Relaxed structures: amorphous Si61B34Al5 oxynitride with 18% N

A learned potential made each cell by melting and quenching, and DFT then relaxed it at 0 K.

A cell of the glass, with its volume free (Al2B13N11O52Si23), relaxed in r2SCAN+rVV10:
101
Lattice="11.3089 0 0 0 11.3089 0 0 0 11.3089" pbc="T T T"
Si 7.406 6.222 0.022
O 4.275 7.362 0.016
O 2.886 0.423 0.062
O 7.294 4.592 0.145
N 0.374 10.658 0.218
O 0.239 3.375 0.402
Si 3.445 8.553 0.648
Si 10.12 11.21 0.598
O 7.391 9.084 0.739
B 8.381 10.005 0.684
O 4.427 9.845 0.788
O 10.22 1.499 0.853
B 0.078 2.196 0.977
Si 1.709 0.023 1.086
N 11.12 6.393 1.367
O 6.849 6.87 1.405
O 1.163 1.551 1.645
B 7.449 8.056 1.689
N 9.314 10.293 1.783
O 2.885 8.246 2.138
B 11.229 6.929 2.565
N 2.058 10.764 2.663
O 8.219 8.151 2.81
Si 9.42 9.215 3.041
O 10.811 8.307 3.124
O 5.207 0.729 3.32
Al 1.683 1.079 3.444
Si 2.787 9.364 3.352
O 0.529 6.462 3.795
O 4.32 9.615 3.87
O 0.132 1.42 4.123
O 1.543 4.304 4.09
B 1.617 5.655 4.185
Si 5.423 10.693 4.279
N 3.006 1.971 4.384
O 6.833 9.941 4.407
O 9.376 9.881 4.515
Si 4.687 1.657 4.6
N 2.04 8.684 4.732
O 2.629 6.293 4.813
Al 0.328 8.083 4.756
O 9.882 3.448 4.966
O 5.573 2.951 5.051
Si 2.206 3.261 5.184
B 2.787 7.58 5.344
Si 10.854 2.212 5.386
Si 8.034 9.554 5.445
O 9.4 6.015 5.541
N 5.262 0.365 5.706
O 3.28 4.105 6.02
Si 9.202 4.499 5.996
O 7.592 4.291 6.152
O 10.81 7.991 6.229
O 9.859 1.258 6.255
N 0.94 2.735 6.266
Si 6.37 3.314 6.436
N 8.011 8.251 6.358
O 3.554 7.58 6.46
O 8.044 11.032 6.455
Si 9.346 7.32 6.586
B 9.411 0.169 6.858
Si 6.499 0.458 6.862
O 6.996 1.962 7.09
O 9.972 4.263 7.431
Si 3.685 3.787 7.53
B 4.182 8.115 7.538
O 4.663 9.388 7.486
O 5.301 3.831 7.562
O 10.098 10.727 7.744
Si 1.339 2.217 7.86
O 2.99 2.342 7.938
O 0.821 0.696 8.02
O 9.353 6.67 8.11
B 0.098 10.877 8.235
O 6.094 11.088 8.257
O 2.905 4.846 8.458
B 5.004 10.276 8.47
Si 9.662 5.214 8.729
O 4.36 7.349 8.657
O 0.648 9.866 8.954
O 0.703 3.03 9.126
O 8.365 4.426 9.352
O 4.272 10.393 9.594
B 3.146 4.89 9.81
N 10.854 5.366 9.974
Si 4.915 6.695 10.011
O 6.516 6.722 10.074
O 4.43 5.15 10.184
O 7.387 2.512 10.309
Si 0.651 4.128 10.332
B 7.694 3.867 10.375
Si 0.723 9.315 10.474
O 11.005 8.097 10.565
O 2.141 4.696 10.686
B 6.476 1.705 10.77
O 2.205 8.869 10.946
O 8.845 10.776 10.915
O 8.901 6.739 11.112
Si 4.376 11.109 11.066
N 5.595 0.895 11.199
Si 10.53 6.646 11.16

A cell of the glass, with its volume free (Al2B13N11O52Si23), relaxed in r2SCAN+rVV10:
101
Lattice="11.2539 0 0 0 11.2539 0 0 0 11.2539" pbc="T T T"
Si 9.704 8.177 0.164
O 10.187 6.664 0.495
N 8.14 8.542 0.603
O 9.461 0.652 0.706
O 8.702 4.535 0.712
Si 7.133 4.804 1.007
B 7.468 7.528 1.032
Si 1.237 8.044 1.01
O 11.015 8.931 1.033
O 6.988 0.093 1.573
N 6.901 6.436 1.653
O 2.296 9.094 1.686
O 5.025 9.433 1.737
O 1.295 6.627 1.801
Si 8.554 0.338 2.017
O 6.591 3.816 2.159
O 3.712 7.072 2.442
Si 3.717 8.716 2.395
Si 5.878 10.628 2.504
Al 10.947 9.874 2.719
N 9.205 10.28 2.863
O 4.791 0.454 3.04
O 8.592 1.624 3.012
Si 2.364 6.288 3.004
O 0.648 11.232 3.144
O 2.689 4.698 3.191
Si 7.076 6.78 3.387
O 8.311 7.789 3.459
O 0.162 8.483 3.604
B 3.708 3.929 3.71
Si 6.414 4.104 3.749
O 6.741 9.974 3.741
O 3.589 2.598 3.947
Si 8.266 9.372 3.909
O 4.89 4.556 4.023
O 3.774 9.155 3.959
O 7.365 5.37 4.109
O 5.839 7.484 4.105
B 1.157 0.476 4.274
Si 3.937 1.045 4.29
Si 8.328 2.084 4.522
N 1.755 6.872 4.527
O 2.489 0.408 4.563
O 6.885 2.842 4.596
B 0.554 7.725 4.631
O 9.521 3.173 4.84
Si 4.753 8.31 4.957
O 0.316 1.097 5.225
O 8.782 9.215 5.44
O 4.816 0.736 5.624
O 8.126 0.864 5.583
B 2.649 6.682 5.683
O 3.903 7.172 5.707
O 11.086 7.761 5.826
O 5.375 9.34 5.99
O 0.515 4.274 6.134
Si 10.275 3.628 6.177
Si 9.794 8.516 6.492
B 0.15 1.166 6.561
Si 5.211 10.805 6.668
O 2.362 5.964 6.811
B 7.533 0.966 6.857
O 10.519 2.179 7.046
N 9.345 4.417 7.339
Si 1.137 5.14 7.383
O 10.222 9.807 7.408
N 6.699 11.168 7.424
O 0.748 0.367 7.475
O 7.76 2.068 7.582
N 9.09 7.439 7.646
O 4.044 10.629 7.795
Si 9.651 5.891 8.122
O 0.04 6.032 8.128
Al 9.093 2.839 8.271
Si 0.054 10.476 8.403
N 4.499 8.091 8.684
N 1.777 4.213 8.772
B 8.819 8.318 8.811
O 7.682 9.036 8.82
O 1.118 9.358 8.831
B 5.27 7.103 8.903
Si 7.019 10.517 8.993
B 3.137 4.253 9.094
Si 4.298 9.688 9.115
O 6.02 6.075 9.202
N 4.341 4.333 9.463
O 9.114 5.613 9.642
O 10.644 11.163 9.708
O 8.029 0.172 9.828
O 9.514 2.308 9.832
O 9.787 8.41 9.814
O 5.633 10.313 9.81
B 0.877 4.268 9.861
B 5.529 4.931 9.882
B 1.91 9.021 9.883
O 3.038 9.746 10.143
Si 9.42 0.789 10.348
O 1.548 7.949 10.685
N 0.018 4.373 10.79
O 6.271 4.52 10.936
Si 9.861 5.224 11.05

A cell of the glass, with its volume free (AlB13N12O51Si24), relaxed in r2SCAN+rVV10:
101
Lattice="11.1623 0 0 0 11.1623 0 0 0 11.1623" pbc="T T T"
O 6.116 0.244 0.024
O 3.077 8.862 0.145
O 0.715 10.052 0.089
O 6.356 4.643 0.639
O 10.983 5.237 0.608
O 2.927 0.091 1.013
O 3.733 6.539 1.2
N 10.29 0.619 1.337
O 8.007 1.492 1.267
Si 6.455 1.012 1.405
B 9.298 1.673 1.597
N 5.641 2.515 1.599
B 6.345 3.789 1.677
O 3.831 4.04 2.083
B 4.342 2.765 2.15
O 9.64 2.893 2.197
Si 3.785 5.588 2.492
Si 2.912 0.408 2.594
O 9.129 5.505 2.739
Si 11.085 0.112 2.777
O 3.617 1.824 2.793
N 6.162 0.159 2.872
O 6.888 4.216 2.873
O 0.084 9.662 2.898
O 9.509 7.84 2.965
O 1.401 0.664 3.067
Si 9.713 4.108 3.215
B 8.711 6.754 3.16
O 0.225 4.514 3.436
O 2.48 5.916 3.37
O 5.013 5.901 3.48
O 3.649 10.386 3.452
N 7.459 6.864 3.807
Si 10.708 8.48 3.844
O 10.176 0.77 3.926
Si 6.502 5.43 3.894
Si 5.209 10.265 3.914
Si 6.413 1.132 4.318
Si 1.213 5.755 4.274
O 5.586 8.729 4.294
O 7.982 1.48 4.436
O 5.674 2.535 4.586
N 0.47 7.212 4.587
B 9.138 0.85 4.788
B 11.152 4.09 4.825
N 9.789 3.727 4.955
Si 6.941 8.065 4.959
O 5.625 0.017 5.234
O 7.855 9.352 5.292
N 6.669 4.853 5.517
N 10.4 8.961 5.467
N 1.052 4.628 5.569
Si 5.609 3.542 5.851
O 4.003 3.9 5.868
B 11.044 7.723 5.89
O 9.238 0.264 5.997
Si 9.14 9.828 6.199
O 6.955 7.149 6.325
B 7.442 5.823 6.396
Si 9.374 3.938 6.69
B 0.994 4.138 6.951
B 3.448 4.439 6.984
N 8.661 5.457 7.086
O 11.013 7.136 7.067
O 5.951 2.8 7.249
O 8.531 2.72 7.354
O 10.888 3.774 7.371
N 2.224 3.915 7.625
O 4.167 5.427 7.605
O 9.037 9.7 7.772
Si 7.195 2.398 8.218
Al 9.842 6.556 8.238
O 7.173 0.867 8.707
O 3.484 1.824 8.895
O 4.794 10.998 9
Si 2.598 3.169 9.136
B 3.612 0.491 9.171
Si 4.373 5.538 9.212
O 8.876 7.637 9.216
Si 8.583 9.191 9.242
O 5.973 5.594 9.459
N 10.902 5.723 9.498
O 7.012 9.571 9.492
O 7.038 3.22 9.598
O 2.54 10.938 9.631
Si 6.285 11.006 9.612
O 3.721 6.888 9.766
O 10.975 0.972 9.904
O 3.62 4.23 9.868
O 1.261 2.876 9.977
B 0.011 2.309 10.054
Si 6.968 4.658 10.313
O 10.083 3.08 10.365
O 9.396 10.054 10.382
Si 10.022 4.702 10.532
O 8.475 5.142 10.542
B 0.409 6.043 10.736
Si 10.568 10.98 10.977
O 1.418 6.888 11.053
Si 2.967 7.273 11.137
Si 2.306 10.249 11.068

A cell of the glass, with its volume free (Al2B13N11O52Si23), relaxed in r2SCAN+rVV10:
101
Lattice="10.9291 0 0 0 10.9291 0 0 0 10.9291" pbc="T T T"
O 4.033 1.232 0.002
B 7.145 1.701 0.352
O 4.264 5.346 0.425
O 2.119 3.138 0.466
O 1.073 8.315 0.482
O 8.345 1.126 0.62
O 9.521 3.421 0.574
Si 9.786 1.821 0.844
B 5.155 9.045 0.875
Si 3.073 1.994 1.103
O 5.215 7.701 1.129
O 6.212 1.379 1.315
O 10.69 5.61 1.259
Si 4.377 6.413 1.62
O 2.148 0.812 1.694
O 5.323 9.902 1.924
O 8.788 7.153 2.039
Si 1.618 8.132 1.969
N 2.842 6.913 2.245
O 3.893 2.732 2.26
Si 6.126 0.265 2.444
O 10.168 1.463 2.374
Si 10.192 6.483 2.539
O 2.152 9.525 2.552
B 2.173 10.879 2.739
O 5.13 5.616 2.778
B 7.732 6.975 2.905
O 0.378 7.612 2.857
O 7.607 10.738 3.067
B 6.24 4.895 3.171
O 6.131 3.544 3.383
N 7.447 5.591 3.402
Si 4.855 2.538 3.527
B 2.721 6.329 3.501
Al 9.243 0.758 3.636
O 5.342 0.979 3.647
N 7.193 8.079 3.587
O 2.281 0.473 3.985
O 9.938 5.819 4.007
Si 7.985 9.454 4.093
N 9.535 10.016 4.471
N 2.768 5.766 4.643
O 8.456 1.738 4.769
Si 8.522 5.492 4.786
O 4.122 2.831 4.92
Al 6.538 7.548 5.25
O 4.871 7.357 5.533
Si 2.184 10.85 5.494
O 8.702 4.147 5.622
O 6.992 9.417 5.556
B 10.386 9.716 5.622
O 0.803 10.015 5.642
Si 3.87 6.119 5.844
O 7.898 6.606 5.794
O 3.572 10.024 5.855
Si 8.062 2.708 5.965
O 6.464 2.859 6.179
Si 4.944 3.343 6.222
O 4.932 4.942 6.219
O 2.204 1.195 6.487
B 7.033 10.302 6.549
O 9.8 9.143 6.75
O 2.996 6.297 7.205
O 0.523 7.233 7.247
N 7.078 0.318 7.376
O 8.66 2.18 7.394
Si 3.927 9.67 7.409
O 4.153 2.77 7.502
Si 3.079 1.611 7.791
O 5.318 8.854 7.829
Si 2.003 7.308 7.914
Si 10.229 8.082 7.906
O 2.65 8.789 7.861
B 8.155 1.029 7.956
N 3.941 0.194 8.329
O 8.916 7.253 8.34
O 0.154 0.146 8.49
N 1.974 2.111 9.011
O 8.761 0.485 9.052
O 5.592 4.553 9.221
B 10.062 0.564 9.348
O 2.929 4.61 9.298
O 4.519 6.898 9.296
Si 5.548 8.156 9.317
O 10.802 8.569 9.386
B 8.262 6.819 9.454
O 1.759 7.096 9.526
Si 1.188 0.706 9.655
B 6.197 3.514 9.725
Si 4.261 5.38 9.748
O 7.011 7.462 9.691
Si 1.786 3.601 9.861
O 0.352 4.405 9.88
Si 3.878 10.81 10.016
B 0.904 8.004 10.106
N 6.837 2.533 10.206
O 8.846 5.795 10.234
O 2.247 10.515 10.197
N 4.94 9.443 10.419
N 10.723 1.084 10.559
Si 10.048 4.826 10.895

A cell of the glass, with its volume free (Al2B13N11O50Si22), relaxed in r2SCAN+rVV10:
98
Lattice="10.8259 0 0 0 10.8259 0 0 0 10.8259" pbc="T T T"
O 5.741 5.228 0.197
Si 8.81 9.45 0.346
Si 2.815 2.242 0.527
O 10.032 10.49 0.531
O 9.394 2.693 0.728
O 6.567 2.869 0.671
O 3.914 3.403 0.78
B 0.661 5.863 0.949
O 5.742 0.318 0.966
O 1.384 2.679 1.143
Si 5.4 3.924 1.059
O 3.409 0.894 1.19
O 4.663 8.272 1.299
Si 7.975 2.92 1.496
N 10.59 4.894 1.544
Si 10.724 3.153 1.619
O 1.813 6.258 1.621
B 4.584 0.398 1.684
O 8.098 8.992 1.745
B 9.281 5.349 1.909
N 8.091 4.593 2.011
O 9.156 6.657 2.428
O 5.519 4.449 2.624
O 7.78 1.959 2.745
O 6.532 6.88 2.866
Al 4.839 7.838 2.935
O 4.616 10.793 2.978
O 10.482 2.628 3.09
Si 6.89 5.218 3.053
Si 7.606 8.236 3.08
Si 1.883 6.666 3.198
O 0.52 7.573 3.463
O 6.146 9.063 3.508
B 5.68 10.426 3.757
Al 9.082 1.955 3.896
Si 9.921 6.917 3.885
N 3.338 7.377 3.88
O 9.37 0.316 4.338
N 8.72 8.089 4.378
N 1.807 5.516 4.497
O 7.359 5.14 4.582
N 10.098 5.41 4.753
N 6.155 0.278 4.852
B 0.612 4.78 4.915
B 10.314 0.108 5.256
O 0.647 0.855 5.34
O 8.771 2.99 5.259
Si 8.682 4.561 5.405
Si 2.706 6.701 5.401
O 0.764 3.544 5.479
B 5.65 0.251 6.022
O 2.965 1.909 6.044
Si 1.311 2.132 6.04
Si 8.958 8.749 5.965
O 1.587 7.621 6.213
O 10.084 9.906 6.153
O 3.756 6.268 6.543
O 9.716 7.523 6.716
O 7.52 9.049 6.683
B 3.666 2.739 6.874
O 6.912 6.786 6.944
O 8.406 4.94 6.968
B 6.56 8.096 6.973
O 3.058 3.92 7.16
O 5.252 8.447 7.198
N 5.171 0.208 7.299
Si 0.396 7.351 7.284
O 4.87 2.547 7.53
O 0.91 2.055 7.599
B 7.647 5.838 7.622
O 0.423 5.771 7.719
Si 3.668 5.26 7.812
O 2.899 9.55 8.025
Si 4.535 9.642 8.044
B 5.366 1.417 8.085
O 5.118 5.054 8.441
N 0.544 8.217 8.75
O 2.655 5.643 9.013
O 7.503 5.776 9.005
Si 1.036 2.319 9.152
Si 1.048 5.386 9.165
O 6.012 1.334 9.282
Si 1.923 9.076 9.268
O 0.682 3.859 9.515
Si 5.977 5.827 9.564
O 5.405 7.305 9.74
N 4.958 9.759 9.697
O 2.547 2.052 9.751
O 10.821 1.314 9.871
B 10.656 7.606 9.933
O 2.891 8.175 10.215
O 1.317 10.229 10.237
Si 6.147 0.005 10.255
O 7.64 10.167 10.283
N 0.415 6.38 10.427
B 0.165 0.114 10.478
O 9.51 8.151 10.465
Si 4.465 8.34 10.551

A cell of the glass, with its volume free (Al2B12N12O51Si24), relaxed in r2SCAN+rVV10:
101
Lattice="11.2489 0 0 0 11.2489 0 0 0 11.2489" pbc="T T T"
O 10.488 4.82 0.16
Si 8.516 9.384 0.153
B 11.062 7.976 0.311
O 7.006 8.938 0.43
O 1.798 5.536 0.491
B 6.562 7.589 0.462
N 9.723 8.354 0.749
Si 5.269 2.832 0.802
O 8.833 10.821 0.856
O 6.357 3.99 1.038
O 4.34 5.459 1.027
N 3.153 9.621 1.039
O 6.055 1.418 1.067
O 9.84 2.759 1.165
N 6.765 6.779 1.539
N 0.665 8.233 1.483
Si 5.866 5.439 1.677
Si 2.895 5.626 1.67
O 4.036 2.783 1.854
B 8.492 0.007 2.089
Si 2.191 8.492 2.112
Si 10.41 8.233 2.325
O 2.864 7.06 2.422
Si 6.108 0.778 2.543
Si 3.542 10.358 2.488
Si 10.148 2.154 2.594
O 7.255 10.923 2.634
O 9.28 0.817 2.816
B 3.159 3.216 2.807
O 2.577 4.454 2.754
O 4.686 0.072 2.892
O 0.468 1.831 2.868
O 10.064 6.807 3.003
O 5.615 5.084 3.292
O 10.392 9.316 3.523
N 2.548 9.543 3.507
O 6.249 1.951 3.644
O 2.829 2.352 3.81
O 9.637 3.118 3.817
Si 1.344 1.847 4.255
O 7.911 6.054 4.308
Si 9.453 6.423 4.448
Si 6.493 5.386 4.593
O 1.478 0.421 4.923
O 10.383 5.254 5.046
Si 6.551 2.402 5.13
Si 10.398 3.65 5.142
Si 10.604 8.9 5.11
N 5.678 9.049 5.135
O 0.623 2.974 5.221
O 6.833 3.979 5.318
Al 1.937 10.037 5.291
O 9.54 7.717 5.437
B 5.72 7.787 5.367
N 0.935 8.353 5.474
N 5.648 6.46 5.677
O 7.762 1.57 5.796
B 5.323 10.154 5.801
O 10.322 10.33 5.827
O 5.31 2.303 6.202
O 3.039 6.602 6.398
N 4.853 11.179 6.395
O 9.611 3.307 6.528
Si 1.579 7.303 6.643
B 4.761 1.154 6.996
Si 4.52 6.224 7.021
O 2.265 10.197 7.034
Si 8.611 2.149 7.05
O 0.702 5.871 7.067
Si 9.915 10.654 7.363
O 8.54 9.816 7.518
O 4.803 4.753 7.594
O 9.537 0.967 7.65
Al 5.549 3.212 7.813
O 4.755 7.35 8.142
O 1.503 7.989 8.116
N 7.46 2.873 8.205
B 0.839 5.257 8.168
N 4.487 1.743 8.25
Si 1.427 9.624 8.278
O 11.14 10.181 8.293
O 6.708 8.936 8.608
B 7.963 9.422 8.683
B 8.186 3.132 9.326
Si 5.465 8.2 9.325
N 0.934 4.683 9.359
O 2.237 2.547 9.522
Si 3.695 1.828 9.713
B 1.1 3.204 9.826
O 8.72 9.566 9.809
O 1.923 9.908 9.801
O 4.455 9.339 9.861
O 8.997 3.312 10.241
O 4.667 2.859 10.549
O 0.129 7.163 10.496
O 5.908 7.208 10.503
O 3.578 0.483 10.626
O 0.109 2.724 10.575
Si 3.292 10.131 10.625
Si 0.489 5.61 10.819
B 10.243 3.415 11.247
